Relaxed structures from a DFT study of these cases:
- tetrakis(tert-butoxo)hafnium adsorbed on a full inhibitor layer of acetic acid (bound by AcOH + NH2* → C2H3O2* + NH3; 4.3 per nm²) on amorphous Si3N4 with 4.3 NH2 and 4.3 NH per nm²
- the reaction N-H* + Hf(OtBu)4 → N-Hf(OtBu)3* + tBuOH (Hf(OtBu)4 = tetrakis(tert-butoxo)hafnium) at a full inhibitor layer of acetic acid (bound by AcOH + NH2* → C2H3O2* + NH3; 4.3 per nm²) on amorphous Si3N4 with 4.3 NH2 and 4.3 NH per nm²
- the reaction [C2H3O2]* + Hf(OtBu)4 → OtBu* + [C2H3O2]Hf(OtBu)3 (Hf(OtBu)4 = tetrakis(tert-butoxo)hafnium) at a full inhibitor layer of acetic acid (bound by AcOH + NH2* → C2H3O2* + NH3; 4.3 per nm²) on amorphous Si3N4 with 4.3 NH2 and 4.3 NH per nm²
- tetrakis(tert-butoxo)hafnium adsorbed on a full inhibitor layer of acetic acid (bound by AcOH + NH2* → C2H3O2* + NH3; 4.3 per nm²), less one molecule per cell, on amorphous Si3N4 with 4.3 NH2 and 4.3 NH per nm²
- the reaction N-H* + Hf(OtBu)4 → N-Hf(OtBu)3* + tBuOH (Hf(OtBu)4 = tetrakis(tert-butoxo)hafnium) at a full inhibitor layer of acetic acid (bound by AcOH + NH2* → C2H3O2* + NH3; 4.3 per nm²), less one molecule per cell, on amorphous Si3N4 with 4.3 NH2 and 4.3 NH per nm²
- the reaction [C2H3O2]* + Hf(OtBu)4 → OtBu* + [C2H3O2]Hf(OtBu)3 (Hf(OtBu)4 = tetrakis(tert-butoxo)hafnium) at a full inhibitor layer of acetic acid (bound by AcOH + NH2* → C2H3O2* + NH3; 4.3 per nm²), less one molecule per cell, on amorphous Si3N4 with 4.3 NH2 and 4.3 NH per nm²

They can include metastable forms and reference structures, such as a clean host or a free molecule. Learned potentials proposed many of the starting structures, and made any amorphous part.

A slab (C20H58HfN42O11Si31), relaxed in r2SCAN+rVV10 with the first 39 atoms held:
163
Lattice="10.7284 0 0 0.5929 10.8538 0 0 0 30" pbc="T T F"
H 2.188 4.547 6
H 5.754 2.33 6.18
H 10.494 4.261 6.169
H 3.997 7.335 6.398
H 6.981 8.052 6.417
H 3.483 2.948 6.589
H 6.258 10.457 6.727
H 5.228 4.859 6.786
Si 1.007 4.577 6.898
H 1.956 8.568 7.009
H 10.335 1.802 7.178
N 3.734 6.919 7.282
Si 5.192 1.868 7.478
N 3.711 2.662 7.536
N 8.811 6.255 7.483
H 2.967 10.382 7.474
N 5.474 0.144 7.553
H 8.732 0.884 7.606
H 11.187 8.916 7.608
N 0.959 6.191 7.706
Si 7.428 7.49 7.714
N 8.138 0.096 7.828
Si 4.791 5.75 7.882
Si 2.231 7.385 7.867
N 10.335 8.554 8.019
N 1.193 3.546 8.275
Si 10.277 6.88 8.401
N 3.258 10.443 8.433
Si 10.619 2.415 8.501
N 6.178 6.616 8.522
Si 6.697 0.455 8.707
N 6.376 2.136 8.839
Si 2.889 3.427 8.774
Si 9.291 9.658 8.783
Si 8.696 4.95 8.914
N 7.897 8.588 8.904
N 9.094 3.269 8.985
N 3.942 4.813 9.137
N 2.371 7.853 9.543
Si 2.241 0.79 9.612
N 0.523 1.134 9.58
Si 3.471 9.265 9.642
Si 7.49 3.033 9.832
N 9.805 5.961 9.787
N 7.275 4.743 9.892
N 3.084 2.246 9.962
N 4.971 8.651 10.044
Si 6.635 8.918 10.036
Si 6.425 6.204 10.214
N 7.118 10.525 10.345
N 9.657 10.477 10.332
Si 3.942 5.092 10.827
N 3.369 10.559 10.82
Si 10.522 0.246 10.935
Si 1.958 7.075 11.115
N 7.066 7.588 11.07
N 5.016 6.297 11.248
N 2.307 5.344 11.253
N 7.756 2.447 11.451
Si 10.042 5.754 11.452
Si 8.436 10.293 11.523
Si 3.678 2.438 11.561
N 4.685 3.773 11.582
Si 4.678 7.947 11.65
N 0.928 9.678 11.723
N 10.542 4.113 11.797
N 11.107 7.058 11.768
N 4.733 1.233 12.127
N 3.015 7.994 12.172
N 10.461 1.374 12.291
Si 9.408 2.801 12.291
Si 1.463 4.219 12.285
Si 4.332 10.701 12.269
Si 6.423 1.692 12.447
N 8.949 8.836 12.444
N 2.229 2.67 12.492
H 4.908 4.066 12.531
N 8.731 6.011 12.515
Si 7.924 7.475 12.51
Si 10.637 8.534 12.54
N 5.251 9.286 12.617
N 7.372 0.358 12.888
Si 2.1 9.328 12.951
Si 1.28 1.407 13.189
H 8.556 5.307 13.226
N 2.905 10.828 13.352
H 5.542 9.171 13.578
H 7.768 10.646 13.702
O 6.246 2.696 13.807
N 8.965 3.337 13.841
O 1.46 4.807 13.872
O 6.917 7.535 13.851
O 3.703 4.888 13.982
N 0.869 8.67 14.024
H 8.028 3.345 14.207
H 9.62 3.86 14.404
C 2.628 4.779 14.543
O 0.936 1.971 14.713
H 10.632 10.804 14.684
C 6.603 6.65 14.82
H 4.509 6.952 14.8
O 5.213 1.051 14.934
H 8.847 1.201 14.883
C 5.689 2.162 14.922
O 7.278 5.686 15.082
C 9.695 0.724 15.372
C 5.334 7.045 15.511
H 7.276 9.3 15.501
C 10.715 1.769 15.64
H 5.568 4.081 15.832
H 5.395 8.086 15.827
H 7.23 0.039 16.032
C 2.468 4.634 15.999
C 5.806 3.057 16.108
Hf 0.581 8.664 16.13
H 1.727 3.869 16.23
H 9.376 0.311 16.321
H 3.401 0.396 16.331
H 6.85 3.059 16.438
H 2.083 5.583 16.38
H 5.143 6.405 16.368
C 7.394 9.952 16.368
H 3.423 4.417 16.467
O 10.705 2.452 16.638
O 9.499 8.895 16.742
O 1.75 10.016 16.817
H 6.41 10.176 16.783
H 5.172 2.687 16.91
H 2.301 1.619 16.983
C 2.902 0.746 17.235
H 10.552 4.768 17.245
O 1.103 7.109 17.18
H 7.493 7.292 17.225
H 4.108 8.973 17.45
C 8.295 9.295 17.4
H 9.426 6.099 17.552
C 2.633 10.498 17.834
H 3.665 1.049 17.958
C 10.236 5.507 17.979
C 7.613 8.062 17.987
H 8.516 0.331 18.13
C 3.518 9.342 18.291
H 1.995 4.662 18.407
C 0.671 6.409 18.368
H 6.626 8.331 18.372
C 8.606 10.296 18.514
H 0.56 0.994 18.625
H 2.915 8.517 18.669
H 9.854 4.969 18.85
H 8.194 7.639 18.806
C 1.195 0.182 18.982
C 1.824 5.586 18.952
H 2.745 6.174 18.958
H 10.28 8.147 18.992
H 7.673 10.616 18.985
H 4.201 9.67 19.078
H 9.236 9.854 19.286
C 10.983 7.436 19.417
H 1.156 10.248 19.397
H 1.836 0.565 19.78
H 1.123 7.981 19.79
H 1.585 5.322 19.984
H 10.505 6.941 20.266

A slab (C8H32N42O8Si31), relaxed in r2SCAN+rVV10 with the first 39 atoms held:
121
Lattice="10.7284 0 0 0.5929 10.8538 0 0 0 25" pbc="T T F"
H 2.188 4.547 6
H 5.754 2.33 6.18
H 10.494 4.261 6.169
H 3.997 7.335 6.398
H 6.981 8.052 6.418
H 3.483 2.948 6.589
H 6.258 10.457 6.727
H 5.228 4.859 6.786
Si 1.007 4.577 6.898
H 1.956 8.568 7.009
H 10.335 1.802 7.179
N 3.734 6.919 7.282
Si 5.192 1.868 7.478
N 3.711 2.662 7.536
N 8.811 6.255 7.483
H 2.967 10.382 7.474
N 5.474 0.144 7.553
H 8.732 0.884 7.606
H 11.187 8.916 7.608
N 0.959 6.191 7.706
Si 7.428 7.49 7.714
N 8.138 0.096 7.828
Si 4.791 5.75 7.882
Si 2.231 7.385 7.867
N 10.335 8.554 8.019
N 1.193 3.546 8.275
Si 10.277 6.88 8.401
N 3.258 10.443 8.433
Si 10.619 2.415 8.501
N 6.178 6.616 8.522
Si 6.697 0.455 8.707
N 6.376 2.136 8.839
Si 2.889 3.427 8.774
Si 9.291 9.658 8.783
Si 8.696 4.95 8.914
N 7.897 8.588 8.904
N 9.094 3.269 8.985
N 3.942 4.813 9.137
N 2.371 7.853 9.543
Si 2.258 0.796 9.613
N 0.538 1.138 9.557
Si 3.478 9.262 9.641
Si 7.493 3.032 9.836
N 9.798 5.965 9.786
N 7.274 4.746 9.894
N 3.077 2.265 9.997
N 4.977 8.638 10.003
Si 6.629 8.929 10.018
Si 6.409 6.202 10.216
N 7.104 10.534 10.345
N 9.647 10.515 10.309
Si 3.93 5.085 10.829
N 3.4 10.565 10.814
Si 10.524 0.262 10.893
Si 1.984 7.084 11.112
N 6.982 7.619 11.117
N 5.001 6.285 11.233
N 2.309 5.348 11.289
N 7.767 2.443 11.447
Si 10.046 5.753 11.447
Si 8.435 10.324 11.509
Si 3.66 2.447 11.617
N 4.657 3.785 11.627
Si 4.751 7.949 11.643
N 0.954 9.681 11.622
N 0.393 7.058 11.742
N 10.527 4.111 11.803
N 3.06 8.022 12.138
N 4.729 1.25 12.215
N 10.469 1.364 12.253
Si 9.413 2.779 12.293
Si 1.443 4.236 12.32
N 8.955 8.836 12.345
Si 4.335 10.706 12.282
Si 10.637 8.562 12.432
Si 6.44 1.719 12.489
N 8.735 6.018 12.507
Si 7.93 7.486 12.515
N 2.216 2.702 12.569
H 4.933 4.094 12.555
N 5.206 9.28 12.689
N 7.35 0.345 12.893
Si 2.127 9.359 12.857
H 6.134 9.503 13.019
Si 1.249 1.395 13.193
H 8.532 5.278 13.18
N 2.898 10.848 13.323
O 6.291 2.835 13.735
H 7.903 10.693 13.775
N 9.012 3.297 13.881
O 1.303 4.921 13.874
O 6.969 7.373 13.875
N 0.856 8.784 13.878
O 3.503 5.181 14.239
H 8.47 2.66 14.447
H 9.834 3.544 14.42
C 2.353 5.304 14.612
H 0.945 8.11 14.622
O 0.691 1.813 14.693
C 6.786 8.179 14.944
C 5.971 2.47 15
H 3.277 2.425 15.135
O 7.378 9.219 15.093
O 5.74 1.326 15.303
H 4.921 7.236 15.324
H 5.226 4.368 15.577
C 1.278 2.291 15.816
H 2.9 0.903 15.891
C 5.972 3.646 15.921
H 6.945 4.14 15.865
H 0.982 6.326 15.917
C 5.773 7.618 15.888
C 2.73 1.977 15.968
C 1.958 5.846 15.951
H 2.724 6.522 16.324
H 6.211 6.769 16.419
O 0.619 2.931 16.595
H 1.86 5.002 16.64
H 5.475 8.38 16.603
H 3.107 2.359 16.912
H 5.764 3.328 16.939

A slab (C24H68HfN42O12Si31), relaxed in r2SCAN+rVV10 with the first 39 atoms held:
178
Lattice="10.7284 0 0 0.5929 10.8538 0 0 0 30" pbc="T T F"
H 2.188 4.547 6
H 5.754 2.33 6.18
H 10.494 4.261 6.169
H 3.997 7.335 6.398
H 6.981 8.052 6.418
H 3.483 2.948 6.589
H 6.258 10.457 6.727
H 5.228 4.859 6.786
Si 1.007 4.577 6.898
H 1.956 8.568 7.009
H 10.335 1.802 7.178
N 3.734 6.919 7.282
Si 5.192 1.868 7.478
N 3.711 2.662 7.536
N 8.811 6.255 7.483
H 2.967 10.382 7.474
N 5.474 0.144 7.553
H 8.732 0.884 7.606
H 11.187 8.916 7.608
N 0.959 6.191 7.706
Si 7.428 7.49 7.714
N 8.138 0.096 7.828
Si 4.791 5.75 7.882
Si 2.231 7.385 7.867
N 10.335 8.554 8.019
N 1.193 3.546 8.275
Si 10.277 6.88 8.401
N 3.258 10.443 8.433
Si 10.619 2.415 8.501
N 6.178 6.616 8.522
Si 6.697 0.455 8.707
N 6.376 2.136 8.839
Si 2.889 3.427 8.774
Si 9.291 9.658 8.783
Si 8.696 4.95 8.914
N 7.897 8.588 8.904
N 9.094 3.269 8.985
N 3.942 4.813 9.137
N 2.371 7.853 9.543
Si 2.255 0.796 9.617
N 0.535 1.143 9.559
Si 3.478 9.262 9.64
Si 7.492 3.033 9.835
N 9.794 5.96 9.783
N 7.275 4.747 9.895
N 3.061 2.27 10.013
N 4.977 8.634 9.996
Si 6.625 8.932 10.013
Si 6.408 6.199 10.215
N 7.096 10.537 10.341
N 9.642 10.534 10.306
Si 3.932 5.069 10.828
N 3.404 10.565 10.813
Si 10.52 0.28 10.898
Si 1.995 7.065 11.097
N 6.965 7.627 11.129
N 5.004 6.271 11.229
N 2.308 5.332 11.274
N 7.768 2.451 11.449
Si 10.052 5.756 11.443
Si 8.427 10.345 11.5
Si 3.622 2.443 11.65
N 4.648 3.761 11.617
Si 4.764 7.94 11.635
N 0.956 9.69 11.602
N 0.396 7.061 11.701
N 10.542 4.13 11.834
N 3.068 8.007 12.129
N 4.711 1.252 12.25
N 10.454 1.363 12.27
Si 9.427 2.786 12.287
N 8.958 8.854 12.321
Si 4.321 10.701 12.289
Si 1.46 4.247 12.36
Si 10.638 8.561 12.381
Si 6.425 1.748 12.495
H 4.905 4.083 12.547
N 8.742 6.04 12.51
Si 7.937 7.508 12.514
N 2.185 2.688 12.628
N 5.207 9.277 12.689
Si 2.127 9.34 12.829
N 7.307 0.349 12.885
H 6.163 9.533 12.902
H 8.544 5.303 13.186
Si 1.216 1.376 13.295
N 2.891 10.814 13.331
O 6.233 2.897 13.704
N 0.855 8.727 13.83
H 7.943 10.735 13.786
N 9.042 3.331 13.874
O 1.434 5.058 13.866
O 7 7.447 13.901
O 3.673 5.127 13.975
H 9.877 3.67 14.341
C 2.593 5.459 14.418
H 8.607 2.669 14.502
H 0.926 7.995 14.518
H 8.943 0.899 14.786
O 0.768 1.712 14.817
C 6.882 8.295 14.945
H 10.442 10.244 14.897
H 3.968 2.371 15.032
C 6.477 2.88 15.023
O 7.599 9.252 15.106
H 6.786 4.961 15.165
H 2.678 7.408 15.201
C 9.564 0.292 15.432
H 4.845 8.359 15.366
H 5.144 4.464 15.502
O 6.902 1.902 15.595
C 2.461 6.403 15.569
H 3.171 0.961 15.711
C 6.19 4.195 15.665
H 10.034 6.195 15.679
C 5.74 7.942 15.838
C 0.056 1.046 15.916
H 5.599 6.866 15.911
H 2.01 10.221 15.895
C 3.788 1.826 15.956
H 1.477 6.368 16.028
H 8.953 0.008 16.291
H 9.082 4.856 16.333
H 3.216 6.163 16.315
H 8.422 6.498 16.343
H 4.712 1.458 16.399
C 9.333 5.908 16.467
C 0.975 0.05 16.622
H 9.358 2.536 16.637
O 2.551 3.793 16.571
H 0.317 3.019 16.746
H 6.431 4.154 16.725
H 5.872 8.402 16.813
C 10.363 2.175 16.863
C 3.058 2.677 16.925
H 1.755 0.525 17.211
H 11.018 7.915 17.286
H 0.957 10.312 17.308
H 10.361 1.834 17.901
C 9.926 6.136 17.855
H 9.408 8.245 17.936
O 0.377 5.365 17.981
C 10.289 7.607 18.039
O 2.893 2.322 18.136
H 5.449 6.585 18.504
Hf 1.801 4.22 18.603
H 8.706 4.622 18.797
C 8.938 5.682 18.926
H 8.009 6.254 18.871
H 10.728 7.769 19.026
H 4.245 7.765 19.054
O 3.228 5.359 19.155
C 4.936 6.985 19.381
H 5.609 4.332 19.585
H 0.792 0.77 19.774
H 9.373 5.817 19.919
H 5.679 7.431 20.045
C 4.173 5.867 20.082
H 9.453 2.159 20.204
O 1.071 3.387 20.164
C 5.115 4.733 20.472
C 1.186 1.07 20.747
H 2.275 1.091 20.674
H 4.555 3.925 20.947
H 2.725 7.181 20.994
C 0.655 2.447 21.136
C 9.859 2.447 21.176
H 5.881 5.084 21.167
C 3.417 6.393 21.297
H 9.488 3.444 21.419
H 0.894 0.321 21.485
H 2.844 5.586 21.756
H 9.49 1.744 21.926
H 4.105 6.799 22.041
H 2.317 2.903 22.438
C 1.226 2.882 22.482
H 0.87 3.882 22.734
H 0.924 2.195 23.275

A slab (C10H38N42O7Si31), relaxed in r2SCAN+rVV10 with the first 39 atoms held:
128
Lattice="10.7284 0 0 0.5929 10.8538 0 0 0 30" pbc="T T F"
H 2.188 4.547 6
H 5.754 2.33 6.18
H 10.494 4.261 6.169
H 3.997 7.335 6.398
H 6.981 8.052 6.417
H 3.483 2.948 6.589
H 6.258 10.457 6.727
H 5.228 4.859 6.786
Si 1.007 4.577 6.898
H 1.956 8.568 7.009
H 10.335 1.802 7.178
N 3.734 6.919 7.282
Si 5.192 1.868 7.478
N 3.711 2.662 7.536
N 8.811 6.255 7.483
H 2.967 10.382 7.474
N 5.474 0.144 7.553
H 8.732 0.884 7.606
H 11.187 8.916 7.608
N 0.959 6.191 7.706
Si 7.428 7.49 7.714
N 8.138 0.096 7.828
Si 4.791 5.75 7.882
Si 2.231 7.385 7.867
N 10.335 8.554 8.019
N 1.193 3.546 8.275
Si 10.277 6.88 8.401
N 3.258 10.443 8.433
Si 10.619 2.415 8.501
N 6.178 6.616 8.522
Si 6.697 0.455 8.707
N 6.376 2.136 8.839
Si 2.889 3.427 8.774
Si 9.291 9.658 8.783
Si 8.696 4.95 8.914
N 7.897 8.588 8.904
N 9.094 3.269 8.985
N 3.942 4.813 9.137
N 2.371 7.853 9.543
Si 2.255 0.795 9.616
N 0.537 1.149 9.57
Si 3.476 9.263 9.641
Si 7.487 3.034 9.843
N 9.796 5.965 9.785
N 7.275 4.748 9.896
N 3.08 2.263 9.991
N 4.977 8.637 10
Si 6.626 8.93 10.014
Si 6.409 6.203 10.216
N 7.107 10.533 10.34
N 9.651 10.528 10.307
Si 3.936 5.078 10.83
N 3.393 10.561 10.815
Si 10.522 0.281 10.912
Si 1.993 7.074 11.106
N 6.975 7.623 11.123
N 5.002 6.283 11.233
N 2.313 5.34 11.281
Si 10.049 5.751 11.444
N 7.742 2.454 11.47
Si 8.44 10.312 11.497
Si 3.652 2.444 11.613
N 4.66 3.779 11.636
Si 4.756 7.949 11.641
N 0.95 9.689 11.624
N 0.401 7.052 11.731
N 10.529 4.109 11.799
N 3.063 8.019 12.136
N 4.723 1.24 12.183
N 10.458 1.37 12.287
Si 9.405 2.783 12.298
Si 1.446 4.227 12.311
N 8.967 8.829 12.325
Si 4.322 10.705 12.288
Si 10.644 8.554 12.414
Si 6.421 1.687 12.492
N 8.737 6.02 12.505
Si 7.938 7.488 12.513
N 2.209 2.696 12.558
H 4.892 4.097 12.574
N 5.203 9.281 12.691
Si 2.128 9.357 12.846
N 7.325 0.306 12.88
H 6.148 9.528 12.951
H 8.576 5.282 13.193
Si 1.254 1.413 13.261
N 2.89 10.84 13.326
O 6.256 2.691 13.843
H 7.95 10.682 13.776
N 8.976 3.354 13.859
O 1.329 4.95 13.856
O 6.987 7.429 13.887
N 0.862 8.755 13.87
O 3.543 5.122 14.194
H 8.184 2.953 14.334
H 9.776 3.422 14.477
C 2.4 5.285 14.572
H 0.962 8.028 14.563
O 0.862 1.931 14.75
C 5.667 2.241 14.987
C 6.876 8.246 14.955
O 5.303 1.102 15.13
H 10.528 10.685 15.117
H 4.811 8.096 15.244
O 7.615 9.179 15.155
H 9.096 1.307 15.629
H 5.034 4.176 15.581
C 5.715 7.866 15.816
H 2.197 10.317 15.809
C 9.891 0.605 15.884
C 2.068 5.89 15.907
C 0.503 1.317 16.012
C 5.569 3.327 16.011
H 5.709 6.793 16.008
H 2.552 6.865 15.982
H 0.996 5.984 16.064
H 6.574 3.67 16.272
C 1.595 0.346 16.446
H 2.578 0.819 16.384
H 10.406 3.211 16.671
H 2.497 5.263 16.69
H 5.725 8.442 16.737
H 9.631 0.125 16.83
H 5.064 2.954 16.898
C 0.418 2.476 16.997
H 1.388 2.972 17.075
H 1.414 0.032 17.476
H 0.13 2.114 17.985

A molecule (C14H30HfO5), relaxed in r2SCAN+rVV10:
50
C14H30HfO5
C 1.6 -2.578 -3.978
C 1.128 -1.689 -2.878
O 1.111 -0.43 -3
O 0.722 -2.195 -1.775
H 2.376 -3.242 -3.597
H 1.971 -1.995 -4.815
H 0.771 -3.21 -4.3
Hf 0.297 -0.203 -0.927
C -3.504 0.374 -0.813
C -2.454 1.446 -1.086
C -2.186 2.266 0.173
C -2.882 2.346 -2.24
O -1.248 0.801 -1.466
H -3.162 -0.284 -0.012
H -4.454 0.822 -0.514
H -3.67 -0.227 -1.709
H -3.084 2.796 0.497
H -1.859 1.61 0.983
H -1.401 3 -0.021
H -3.033 1.752 -3.142
H -3.812 2.866 -2.004
H -2.108 3.088 -2.442
C -1.352 -1.417 2.782
C -0.572 -2.059 1.639
C 0.764 -2.605 2.136
C -1.39 -3.163 0.975
O -0.309 -1.057 0.677
H -1.579 -2.15 3.559
H -0.771 -0.607 3.227
H -2.291 -1.004 2.41
H 1.356 -1.802 2.58
H 1.325 -3.03 1.301
H 0.616 -3.382 2.888
H -1.617 -3.961 1.685
H -2.33 -2.756 0.598
H -0.834 -3.585 0.137
C 3.75 0.812 0.938
C 2.496 1.628 0.64
C 2.859 2.975 0.023
C 1.663 1.816 1.904
O 1.725 0.91 -0.309
H 4.393 1.33 1.653
H 3.475 -0.158 1.357
H 4.315 0.645 0.019
H 3.461 3.569 0.712
H 1.952 3.532 -0.217
H 3.424 2.825 -0.897
H 2.228 2.351 2.669
H 1.366 0.844 2.302
H 0.759 2.385 1.678
